Relaxed structures from a DFT study of In on Hf's site near the interface of amorphous HfO2 on amorphous InGaZn4O7

They can include metastable forms and reference structures, such as a clean host or a free molecule. Learned potentials proposed many of the starting structures, and made any amorphous part.

A periodic cell (Ga11Hf39In12O157Zn44, charge -1), relaxed in r2SCAN:
263
Lattice="11 0 0 0 11 0 0 0 26.5684" pbc="T T T"
O 4.383 8.573 0.15
O 10.94 7.09 0.568
O 2.926 6.452 0.685
In 1.448 2.502 0.822
O 6.764 8.934 0.925
O 9.707 9.47 0.884
Zn 0.138 10.763 1.049
Zn 7.336 7.077 1.118
O 6.166 5.52 1.322
Zn 5.903 1.755 1.421
O 1.267 4.453 1.477
Zn 2.85 8.339 1.466
O 1.852 9.938 1.458
O 5.162 10.944 1.519
In 7.981 10.479 1.596
O 10.845 1.554 2.018
Zn 4.425 6.006 1.976
Zn 3.313 0.043 2.123
Zn 10.158 7.914 2.183
O 7.798 1.417 2.313
O 2.617 1.845 2.447
Zn 5.525 9.117 2.514
O 5.405 3.205 2.571
O 8.891 4.111 2.68
Zn 6.916 4.344 2.703
Ga 9.291 2.347 2.773
O 8.417 7.246 2.784
O 4.225 7.782 2.888
Zn 1.473 5.168 3.209
O 3.453 5.393 3.6
O 7.031 9.945 3.581
Zn 0.983 1.833 3.691
In 3.732 3.193 3.717
O 0.116 6.503 3.651
O 10.256 9.173 3.904
O 3.974 10.595 3.99
In 9.035 5.71 4.118
Zn 5.774 0.23 4.378
O 1.717 3.507 4.429
O 9.958 1.88 4.513
Zn 8.209 8.714 4.479
O 7.079 4.892 4.619
Ga 3.593 7.017 4.622
O 2.185 8.365 4.55
Zn 10.149 10.943 4.709
Ga 0.405 7.957 4.759
O 5.031 2.067 5.023
O 1.261 0.3 5.074
Ga 2.733 10.038 5.153
Zn 6.366 3.371 5.479
O 8.278 7.207 5.666
O 5.038 7.381 5.708
Zn 1.046 4.699 5.886
O 10.045 4.97 5.854
Zn 9.562 3.076 6.1
Zn 6.524 6.161 6.094
O 8.881 10.385 6.071
O 2.384 6.107 6.186
O 5.992 10.847 6.376
Ga 1.184 1.374 6.614
O 0.105 7.959 6.57
O 7.768 2.43 6.709
Zn 4.683 1.324 6.763
Zn 5.314 8.971 6.794
Ga 7.681 0.509 6.901
O 0.471 3.023 6.912
O 5.342 4.509 6.869
O 3.278 9.504 6.871
In 9.466 6.6 7.319
O 2.855 1.144 7.357
Zn 3.719 5.359 7.44
Zn 10.207 9.601 7.353
Zn 2.003 7.717 7.53
O 0.059 0.364 7.675
O 7.618 5.562 7.952
In 6.569 3.704 8.43
O 6.287 8.362 8.371
O 5.223 2.056 8.499
Ga 2.683 10.503 8.458
O 7.706 0.3 8.711
Zn 0.648 3.921 8.698
O 10.7 5.604 8.702
O 3.479 6.928 8.727
O 9.386 8.434 8.72
O 1.437 9.169 8.812
O 2.602 4.197 8.881
Zn 3.324 2.417 9.205
Ga 0.246 0.987 9.414
Zn 5.771 0.563 9.577
In 6.75 6.535 9.591
Zn 4.573 8.346 9.635
O 4.204 10.289 9.591
O 2.054 0.856 9.788
O 10.668 2.655 9.803
In 7.71 9.397 9.797
O 5.353 4.973 10.03
In 10.924 9.014 10.28
Zn 8.306 1.417 10.401
O 7.375 3.179 10.405
In 3.279 5.598 10.406
Ga 10.317 5.965 10.441
O 10.094 10.968 10.364
O 8.47 6.157 10.83
O 6.234 8.115 10.881
O 4.06 2.198 11.047
O 0.57 7.178 10.994
O 6.939 0.083 11.056
Zn 5.575 3.437 11.378
In 3.362 0.075 11.514
O 3.753 7.385 11.522
O 9.017 8.927 11.473
Zn 8.442 4.337 11.634
O 10.474 4.612 11.71
Zn 10.768 2.675 11.769
O 1.596 9.944 11.91
Zn 2.045 8.083 12.084
O 2.418 4.766 12.15
O 9.09 1.658 12.299
Zn 9.442 10.682 12.257
Zn 2.741 2.759 12.414
Zn 8.316 7.448 12.488
Ga 5.186 8.05 12.558
O 4.799 9.874 12.568
Zn 6.453 10.897 12.909
O 1.021 1.943 12.994
Zn 0.55 5.526 13.093
O 5.154 4.051 13.2
O 6.571 7.018 13.293
O 3.69 1.004 13.453
O 8.197 4.17 13.552
O 1.444 7.196 13.677
Zn 1.117 10.972 13.691
O 6.561 1.692 13.807
Zn 3.501 5.03 13.8
O 9.582 6.695 13.819
Ga 8.294 2.346 13.871
O 10.315 10.053 13.856
Zn 6.487 5.15 13.991
O 7.374 9.711 14.123
Zn 10.742 8.175 14.295
O 2.949 3.213 14.435
O 4.482 8.165 14.508
Zn 4.104 10.288 14.532
Hf 4.815 2.233 14.714
O 10.924 4.358 14.666
O 2.223 9.794 14.891
Hf 1.125 2.775 15.053
O 9.362 1.6 15.178
Hf 2.593 7.745 15.338
In 6.622 7.959 15.344
Hf 9.251 5.351 15.351
Hf 8.858 10.39 15.354
O 3.037 5.779 15.507
O 1.026 0.927 15.634
O 7.218 5.928 15.641
O 4.812 0.627 15.99
O 8.667 8.397 16.007
O 5.099 3.728 16.067
O 0.665 7.925 16.083
O 8.214 3.805 16.23
O 7.599 0.444 16.561
O 10.353 10.066 16.631
O 1.844 3.376 16.864
Hf 1.383 10.298 16.863
O 5.9 8.999 17.005
O 5.17 6.284 17.144
O 2.944 8.714 17.136
Hf 8.764 2.106 17.209
Hf 3.425 4.725 17.245
O 9.818 6.045 17.155
Hf 6.573 4.698 17.374
Hf 10.149 8.055 17.425
Hf 5.883 10.982 17.647
O 1.972 0.71 18.112
O 10.252 3.519 18.076
Hf 4.496 7.86 18.15
O 10.132 1.035 18.326
O 7.245 2.796 18.312
Hf 0.912 2.305 18.535
O 2.933 6.235 18.495
O 4.889 4.154 18.563
O 0.43 9.329 18.607
O 7.666 5.791 18.759
O 8.797 8.619 18.919
O 4.724 9.828 18.943
O 7.454 0.177 19.038
O 5.098 1.431 19.231
Hf 9.553 5.109 19.202
O 2.298 3.76 19.31
O 0.274 6.79 19.397
Hf 9.34 10.581 19.565
O 5.611 7.388 19.847
Hf 4.17 3.161 20.137
Hf 1.804 5.612 20.195
Hf 7.175 1.929 20.287
Hf 7.651 7.651 20.284
O 8.621 3.59 20.375
Hf 1.041 8.708 20.382
O 0.6 1.947 20.532
O 2.38 10.251 20.575
Hf 4.346 10.896 20.55
O 10.9 4.622 20.778
O 2.664 7.514 20.83
O 8.945 1.072 20.852
O 8.945 6.36 20.968
O 10.85 10.279 21.042
O 5.892 3.338 21.144
O 3.326 1.587 21.208
O 3.584 4.957 21.264
O 8.331 9.466 21.293
O 6.144 0.464 21.446
Hf 9.971 2.697 21.578
Hf 4.683 7.291 21.688
Hf 1.565 0.664 21.841
O 4.702 9.371 21.891
O 10.935 7.914 22.083
O 6.703 7.921 22.169
O 1.374 5.83 22.386
Hf 10.186 5.852 22.512
O 7.88 2.486 22.705
O 5.771 5.818 22.672
Hf 6.588 9.976 22.707
O 1.724 3.16 22.932
Hf 9.888 9.806 22.856
O 10.817 1.083 22.955
Hf 6.542 3.997 22.996
O 1.573 9.676 23.017
O 10.296 3.875 23.229
Hf 2.937 4.584 23.193
O 3.597 7.221 23.407
Hf 1.569 7.652 23.428
O 8.283 5.422 23.486
O 4.624 3.411 23.643
O 8.275 10.816 23.573
O 2.351 0.922 23.794
O 8.845 8.19 23.779
Hf 7.098 7.022 24.104
O 5.719 0.543 24.249
Hf 0.523 2.41 24.478
O 10.977 6.683 24.503
O 6.062 8.84 24.517
Hf 7.761 1.443 24.66
O 10.743 9.658 24.774
Hf 4.055 1.812 24.859
Zn 9.13 4.075 24.926
O 2.472 5.609 24.898
O 7.168 3.511 25.002
Hf 1.814 10.374 25.018
O 9.54 2.036 25.137
O 5.592 6.064 25.277
O 2.135 8.355 25.269
Hf 3.902 7.108 25.499
O 2.387 2.871 25.553
Hf 9.846 8.056 25.648
O 10.984 4.054 25.757
O 3.65 10.965 25.775
O 8.179 6.968 25.925
O 0.813 0.849 26.06
Hf 5.555 10.132 26.068
O 7.274 0.348 26.332
Zn 5.889 4.348 26.283
O 5.072 2.559 26.391
Hf 1.073 5.62 26.404

A periodic cell (Ga11Hf39In12O157Zn44, charge +1), relaxed in r2SCAN:
263
Lattice="11 0 0 0 11 0 0 0 26.5684" pbc="T T T"
O 4.383 8.547 0.116
O 2.914 6.423 0.647
O 10.931 7.075 0.578
In 1.5 2.526 0.734
O 6.747 8.93 0.94
O 9.703 9.471 0.914
Zn 0.12 10.795 1.029
Zn 7.318 7.074 1.139
O 6.151 5.513 1.313
Zn 5.875 1.756 1.403
O 1.284 4.447 1.42
Zn 2.835 8.335 1.422
O 1.85 9.948 1.355
O 5.16 10.941 1.507
In 7.966 10.484 1.592
O 10.855 1.581 1.968
Zn 4.41 6.002 1.967
Zn 3.3 0.04 2.088
Zn 10.158 7.918 2.2
O 7.79 1.431 2.275
O 2.618 1.857 2.387
Zn 5.509 9.128 2.536
O 5.399 3.205 2.56
Ga 9.294 2.352 2.731
O 8.89 4.119 2.66
Zn 6.917 4.336 2.692
O 8.41 7.249 2.793
O 4.196 7.788 2.857
Zn 1.456 5.159 3.167
Zn 0.978 1.838 3.645
O 3.434 5.403 3.596
O 0.117 6.5 3.644
O 7.023 9.954 3.587
In 3.719 3.197 3.695
O 10.253 9.168 3.917
O 3.966 10.594 3.965
In 9.036 5.702 4.111
Zn 5.764 0.257 4.36
O 1.705 3.51 4.401
O 9.955 1.881 4.477
Zn 8.201 8.696 4.455
O 7.079 4.888 4.608
Ga 3.591 7.031 4.603
O 2.178 8.363 4.559
Zn 10.145 10.948 4.692
Ga 0.399 7.949 4.768
O 5.012 2.077 5.017
O 1.265 0.316 5.063
Ga 2.73 10.043 5.141
Zn 6.35 3.378 5.468
O 8.271 7.204 5.67
O 5.042 7.401 5.682
O 10.053 4.972 5.848
Zn 1.056 4.694 5.877
Zn 9.565 3.076 6.066
Zn 6.519 6.163 6.069
O 8.898 10.411 6.082
O 2.388 6.109 6.233
O 6.004 10.871 6.368
Ga 1.18 1.371 6.612
O 0.095 7.952 6.58
O 7.768 2.444 6.707
Zn 5.365 9.003 6.711
Zn 4.671 1.33 6.755
Ga 7.693 0.528 6.901
O 0.463 3.017 6.913
O 5.354 4.537 6.872
O 3.289 9.513 6.861
In 9.47 6.584 7.313
Zn 10.195 9.596 7.346
O 2.85 1.161 7.375
Zn 3.712 5.333 7.473
Zn 2.001 7.698 7.534
O 0.11 0.329 7.707
O 7.64 5.547 7.97
O 6.356 8.378 8.32
In 6.591 3.689 8.408
Ga 2.676 10.498 8.44
O 5.232 2.061 8.489
O 7.738 0.308 8.717
Zn 0.655 3.914 8.699
O 10.695 5.596 8.724
O 9.4 8.433 8.747
O 3.496 6.934 8.828
O 1.481 9.123 8.842
O 2.612 4.199 8.884
Zn 3.327 2.411 9.194
Ga 0.267 0.97 9.439
Zn 4.639 8.399 9.417
Zn 5.799 0.568 9.546
O 4.23 10.303 9.546
In 6.732 6.507 9.577
O 2.074 0.822 9.815
In 7.715 9.388 9.791
O 10.735 2.643 9.858
O 5.349 4.947 10.028
In 10.933 8.98 10.272
Zn 8.311 1.408 10.406
O 7.375 3.164 10.406
O 10.145 10.937 10.416
In 3.293 5.553 10.452
Ga 10.291 5.937 10.455
O 6.067 8.058 10.831
O 8.439 6.17 10.85
O 4.047 2.206 11.046
O 6.938 0.056 11.052
O 0.534 7.153 11.062
Zn 5.573 3.427 11.372
In 3.396 0.075 11.474
O 8.971 8.939 11.512
Zn 8.408 4.324 11.628
O 10.412 4.598 11.745
Zn 10.801 2.675 11.823
O 1.659 9.87 11.913
O 2.273 4.671 12.119
O 3.694 6.982 12.056
Zn 2.04 8.002 12.13
O 9.099 1.661 12.292
Zn 9.434 10.68 12.283
Zn 2.739 2.731 12.451
Zn 8.287 7.431 12.48
Ga 5.148 8.039 12.544
O 4.774 9.853 12.532
Zn 6.4 10.912 12.892
O 0.996 1.86 13.128
Zn 0.548 5.569 13.063
O 5.137 4.11 13.177
O 3.721 1.038 13.434
O 6.548 7.108 13.362
O 8.165 4.186 13.568
Zn 1.124 10.888 13.562
Zn 3.468 5.181 13.662
O 6.537 1.715 13.76
Ga 8.269 2.346 13.835
O 9.528 6.718 13.832
O 1.302 7.292 13.786
Zn 6.448 5.199 14.025
O 10.297 10.143 13.963
O 7.323 9.793 14.21
O 2.955 3.278 14.432
Zn 10.59 8.224 14.414
O 10.944 4.361 14.643
O 4.439 8.36 14.61
Zn 4.106 10.392 14.571
Hf 4.819 2.327 14.693
O 2.17 10.067 15.007
Hf 1.132 2.817 15.07
O 9.318 1.607 15.163
Hf 9.237 5.322 15.273
Hf 2.579 7.886 15.316
O 3.066 5.938 15.446
In 6.608 8.007 15.388
Hf 8.777 10.441 15.391
O 7.263 6.003 15.661
O 4.797 0.741 16.009
O 5.157 3.839 16.019
O 8.918 8.537 16.081
O 8.181 3.813 16.215
O 0.613 8.317 16.157
O 0.899 1.268 16.263
O 7.546 0.516 16.581
O 1.903 3.592 16.828
O 5.958 9.047 17.049
Hf 1.461 10.34 17.012
O 9.896 5.93 17.086
O 5.204 6.363 17.123
O 2.981 8.785 17.126
O 10.184 10.518 17.135
Hf 8.728 2.16 17.175
Hf 3.481 4.881 17.191
Hf 6.586 4.741 17.381
Hf 10.293 7.841 17.612
Hf 5.84 0.051 17.67
O 10.148 0.661 18.087
O 10.241 3.259 18.143
Hf 4.516 7.913 18.167
O 2.229 0.621 18.307
Hf 1.125 2.279 18.324
O 7.277 2.858 18.341
O 4.902 4.217 18.526
O 2.95 6.311 18.521
O 0.614 9.177 18.635
O 7.713 5.822 18.758
O 8.839 8.491 18.926
O 7.418 0.17 19.045
O 4.709 9.859 18.955
O 5.133 1.465 19.229
Hf 9.571 5.019 19.221
O 2.318 3.76 19.262
O 0.181 6.621 19.251
Hf 9.181 10.436 19.669
O 5.589 7.359 19.852
Hf 4.189 3.193 20.106
Hf 1.79 5.566 20.213
O 0.612 1.879 20.345
Hf 7.183 1.959 20.339
Hf 7.635 7.534 20.273
O 8.643 3.613 20.425
Hf 1.108 8.78 20.504
Hf 4.374 10.936 20.571
O 9.008 1.134 20.707
O 10.946 4.571 20.747
O 2.42 10.262 20.715
O 2.617 7.452 20.934
O 8.95 6.28 20.981
O 10.797 10.253 21.032
O 5.905 3.407 21.102
O 3.361 1.634 21.185
O 8.276 9.434 21.247
O 3.499 4.848 21.322
O 6.167 0.468 21.45
Hf 10.093 2.694 21.496
Hf 4.685 7.274 21.723
Hf 1.571 0.769 21.823
O 4.752 9.361 21.849
O 10.952 7.816 22.045
O 6.728 7.868 22.172
O 1.345 5.711 22.418
Hf 10.141 5.834 22.571
O 7.778 2.423 22.657
O 1.549 2.945 22.732
O 5.742 5.801 22.672
Hf 6.61 9.929 22.687
O 10.782 1.054 22.912
Hf 9.979 9.755 22.924
Hf 6.5 3.976 23.004
O 1.383 9.595 23.037
O 10.237 3.842 23.208
Hf 2.784 4.351 23.223
O 3.649 7.381 23.445
Hf 1.599 7.547 23.426
O 8.256 5.394 23.527
O 8.309 10.781 23.52
O 4.579 3.344 23.579
O 2.428 0.795 23.742
O 8.899 8.145 23.765
Hf 7.1 7.01 24.128
O 5.715 0.522 24.229
Hf 0.413 2.373 24.462
O 10.961 6.664 24.516
O 6.122 8.846 24.506
Hf 7.736 1.394 24.605
Hf 4.069 1.736 24.821
O 2.444 5.64 24.797
Zn 9.079 4.052 24.95
O 10.69 9.724 24.875
O 7.125 3.455 24.996
Hf 1.806 10.327 25.026
O 9.501 2.012 25.145
O 2.351 2.948 25.298
O 5.6 6.035 25.27
O 2.08 8.313 25.281
Hf 3.911 7.077 25.486
O 10.958 4.054 25.723
Hf 9.842 8.06 25.689
O 3.646 10.942 25.789
O 8.169 6.994 25.942
O 0.851 0.894 26.026
Hf 5.559 10.107 26.075
O 7.272 0.322 26.299
Zn 5.861 4.317 26.294
O 4.977 2.557 26.389
Hf 1.061 5.635 26.359

A periodic cell (Ga11Hf39In12O157Zn44, charge -1), relaxed in HSE06:
263
Lattice="11 0 0 0 11 0 0 0 26.5684" pbc="T T T"
O 4.384 8.577 0.135
O 10.94 7.091 0.556
O 2.923 6.462 0.67
In 1.459 2.499 0.82
O 6.765 8.934 0.917
O 9.707 9.475 0.885
Zn 0.149 10.767 1.043
Zn 7.338 7.071 1.104
O 6.157 5.52 1.319
Zn 5.907 1.751 1.405
Zn 2.851 8.348 1.446
O 1.273 4.45 1.456
O 1.853 9.944 1.486
O 5.153 10.943 1.506
In 7.977 10.475 1.572
O 10.862 1.567 2.01
Zn 4.42 6.028 1.972
Zn 3.312 0.055 2.142
Zn 10.163 7.908 2.179
O 7.825 1.403 2.282
O 2.623 1.862 2.444
Zn 5.524 9.127 2.499
O 5.414 3.187 2.575
O 8.888 4.103 2.686
Zn 6.909 4.347 2.703
Ga 9.301 2.344 2.755
O 8.427 7.227 2.78
O 4.217 7.796 2.886
Zn 1.483 5.165 3.187
O 3.462 5.398 3.598
O 7.033 9.942 3.569
Zn 0.99 1.844 3.694
In 3.742 3.197 3.708
O 0.121 6.494 3.659
O 10.257 9.162 3.913
O 3.967 10.6 4.007
In 9.039 5.694 4.116
Zn 5.768 0.214 4.397
O 1.733 3.517 4.416
Zn 8.212 8.676 4.426
O 9.964 1.879 4.492
O 7.085 4.886 4.617
Ga 3.595 7.023 4.619
O 2.181 8.361 4.574
Zn 10.145 10.942 4.708
Ga 0.402 7.946 4.767
O 5.021 2.087 5.03
O 1.263 0.306 5.082
Ga 2.726 10.036 5.162
Zn 6.369 3.375 5.502
O 8.285 7.195 5.659
O 5.038 7.39 5.699
O 10.044 4.965 5.849
Zn 1.049 4.691 5.878
Zn 9.57 3.066 6.088
Zn 6.522 6.162 6.077
O 8.886 10.421 6.081
O 2.387 6.101 6.192
O 5.993 10.857 6.385
Ga 1.188 1.362 6.629
O 0.092 7.951 6.573
O 7.773 2.431 6.715
Zn 4.679 1.337 6.765
Zn 5.306 8.97 6.81
Ga 7.676 0.52 6.914
O 0.478 3.012 6.909
O 5.357 4.526 6.887
O 3.271 9.507 6.879
In 9.462 6.586 7.311
Zn 10.182 9.598 7.34
O 2.856 1.133 7.364
Zn 3.715 5.357 7.454
Zn 2.006 7.715 7.536
O 0.085 0.343 7.693
O 7.625 5.566 7.975
In 6.564 3.721 8.446
O 6.277 8.363 8.392
O 5.232 2.071 8.499
Ga 2.68 10.498 8.473
O 7.702 0.291 8.719
Zn 0.649 3.92 8.699
O 10.688 5.602 8.705
O 3.479 6.921 8.746
O 9.362 8.433 8.712
O 1.447 9.157 8.834
O 2.606 4.195 8.896
Zn 3.328 2.414 9.214
Ga 0.263 0.975 9.425
Zn 5.765 0.565 9.571
In 6.755 6.54 9.596
O 4.202 10.291 9.601
Zn 4.565 8.346 9.661
O 2.066 0.852 9.793
O 10.692 2.641 9.809
In 7.689 9.397 9.806
O 5.363 4.983 10.038
In 10.884 8.996 10.236
Zn 8.293 1.418 10.411
O 7.371 3.185 10.405
In 3.299 5.597 10.414
Ga 10.308 5.965 10.44
O 10.118 10.954 10.371
O 8.467 6.156 10.832
O 6.233 8.102 10.889
O 0.53 7.202 11
O 6.936 0.082 11.053
O 4.066 2.188 11.054
Zn 5.57 3.438 11.387
In 3.376 0.078 11.528
O 3.749 7.392 11.528
O 9 8.93 11.458
Zn 8.445 4.338 11.635
O 10.474 4.617 11.705
Zn 10.771 2.679 11.774
O 1.633 9.97 11.943
O 2.437 4.771 12.139
Zn 2.028 8.094 12.071
Zn 9.458 10.674 12.249
O 9.091 1.661 12.296
Zn 2.751 2.77 12.424
Zn 8.316 7.447 12.485
Ga 5.178 8.057 12.567
O 4.805 9.88 12.577
Zn 6.452 10.907 12.91
O 1.028 1.966 13.005
Zn 0.499 5.556 13.115
O 5.159 4.063 13.209
O 6.569 7.04 13.308
O 3.706 1.015 13.459
O 8.195 4.174 13.555
O 1.441 7.213 13.677
Zn 1.124 10.979 13.7
O 6.562 1.703 13.803
Zn 3.492 5.036 13.799
O 9.591 6.691 13.82
Ga 8.291 2.352 13.864
O 10.312 10.064 13.859
Zn 6.495 5.164 13.998
O 7.379 9.731 14.134
Zn 10.736 8.186 14.31
O 2.958 3.22 14.447
O 4.474 8.171 14.508
Zn 4.102 10.298 14.543
Hf 4.821 2.246 14.716
O 10.916 4.361 14.683
O 2.225 9.811 14.92
Hf 1.13 2.786 15.055
O 9.336 1.607 15.18
Hf 2.588 7.757 15.338
In 6.637 7.979 15.34
Hf 9.243 5.36 15.37
Hf 8.862 10.406 15.359
O 3.032 5.794 15.509
O 1.011 0.944 15.642
O 7.22 5.948 15.652
O 4.827 0.641 15.992
O 8.682 8.403 15.993
O 5.104 3.741 16.069
O 0.664 7.938 16.089
O 8.208 3.821 16.242
O 7.607 0.445 16.578
O 10.351 10.072 16.634
O 1.842 3.388 16.867
Hf 1.377 10.31 16.87
O 5.9 8.998 16.996
O 2.944 8.711 17.142
Hf 8.762 2.117 17.212
Hf 3.428 4.737 17.241
O 9.817 6.058 17.168
O 5.162 6.277 17.152
Hf 6.565 4.702 17.38
Hf 10.147 8.069 17.425
Hf 5.887 10.985 17.648
O 1.966 0.725 18.11
O 10.247 3.523 18.071
Hf 4.501 7.866 18.143
O 10.123 1.046 18.329
O 7.243 2.798 18.313
Hf 0.909 2.317 18.532
O 2.938 6.238 18.5
O 4.882 4.146 18.56
O 0.421 9.34 18.607
O 7.661 5.797 18.766
O 8.793 8.627 18.915
O 4.73 9.831 18.936
O 7.449 0.18 19.045
O 5.098 1.43 19.232
Hf 9.538 5.104 19.208
O 2.296 3.764 19.307
O 0.296 6.815 19.415
Hf 9.336 10.587 19.564
O 5.613 7.401 19.846
Hf 4.163 3.163 20.134
Hf 1.811 5.621 20.191
Hf 7.168 1.927 20.287
Hf 7.654 7.655 20.28
O 8.62 3.588 20.372
Hf 1.038 8.707 20.378
O 0.597 1.954 20.529
Hf 4.346 10.898 20.543
O 2.382 10.25 20.57
O 10.897 4.63 20.767
O 2.662 7.519 20.839
O 8.94 1.075 20.85
O 8.952 6.366 20.956
O 10.848 10.279 21.037
O 5.887 3.338 21.14
O 3.321 1.583 21.195
O 3.58 4.953 21.256
O 8.334 9.467 21.289
O 6.136 0.464 21.443
Hf 9.968 2.693 21.574
Hf 4.687 7.306 21.685
Hf 1.561 0.662 21.827
O 4.706 9.376 21.889
O 10.934 7.92 22.082
O 6.706 7.927 22.163
O 1.371 5.835 22.38
Hf 10.193 5.85 22.496
O 7.871 2.489 22.698
O 5.772 5.828 22.667
Hf 6.588 9.981 22.705
Hf 9.885 9.805 22.849
O 10.823 1.094 22.945
O 1.732 3.18 22.951
Hf 6.54 4.005 22.984
O 1.569 9.682 23.004
O 10.295 3.879 23.212
Hf 2.945 4.603 23.187
O 3.59 7.204 23.396
Hf 1.566 7.657 23.415
O 8.284 5.431 23.47
O 4.623 3.423 23.64
O 8.274 10.819 23.566
O 2.352 0.928 23.777
O 8.842 8.203 23.781
Hf 7.102 7.028 24.098
O 5.724 0.547 24.242
Hf 0.526 2.417 24.474
O 10.982 6.692 24.493
O 6.062 8.845 24.504
Hf 7.758 1.448 24.647
Hf 4.052 1.818 24.849
O 10.751 9.653 24.763
Zn 9.13 4.075 24.906
O 2.474 5.612 24.897
O 7.167 3.517 24.983
Hf 1.816 10.383 24.993
O 9.536 2.045 25.123
O 2.147 8.368 25.245
O 5.592 6.079 25.271
Hf 3.898 7.114 25.487
O 2.389 2.86 25.562
Hf 9.85 8.059 25.639
O 10.987 4.061 25.739
O 3.652 10.968 25.749
O 8.187 6.968 25.914
O 0.818 0.849 26.048
Hf 5.553 10.136 26.059
O 7.271 0.347 26.319
Zn 5.887 4.355 26.267
O 5.078 2.561 26.375
Hf 1.072 5.619 26.391
